Relaxed crystal structures

AuCl (Cmcm), relaxed in r2SCAN+D4:
{"group": "Cmcm", "cell": {"a": 6.055, "b": 4.354, "c": 7.371}, "sites": [["Au", "4a", 0, 0, 0], ["Cl", "4c", 0, 0.316, 0.25]]}

AuCl (Ibam), relaxed in r2SCAN+D4:
{"group": "Ibam", "cell": {"a": 12.524, "b": 5.248, "c": 6.133}, "sites": [["Au", "8f", 0.1203, 0, 0.25], ["Cl", "8j", 0.1264, 0.3312, 0]]}

AuCl (P21/m), relaxed in r2SCAN+D4:
{"group": "P2_1/m", "cell": {"a": 5.299, "b": 6.119, "c": 9.402, "beta": 100.22}, "sites": [["Au", "2a", 0, 0, 0], ["Au", "4f", 0.1087, -0.0006, 0.3294], ["Cl", "2e", 0.3272, 0.25, 0.9918], ["Cl", "2e", 0.5567, 0.25, 0.6497], ["Cl", "2e", 0.7768, 0.25, 0.3131]]}

AuCl (P21/m), relaxed in r2SCAN+rVV10:
{"group": "P2_1/m", "cell": {"a": 5.269, "b": 6.044, "c": 9.231, "beta": 99.17}, "sites": [["Au", "2a", 0, 0, 0], ["Au", "4f", 0.0974, -0.0006, 0.3333], ["Cl", "2e", 0.3316, 0.25, 0.9885], ["Cl", "2e", 0.5625, 0.25, 0.6464], ["Cl", "2e", 0.7595, 0.25, 0.3085]]}
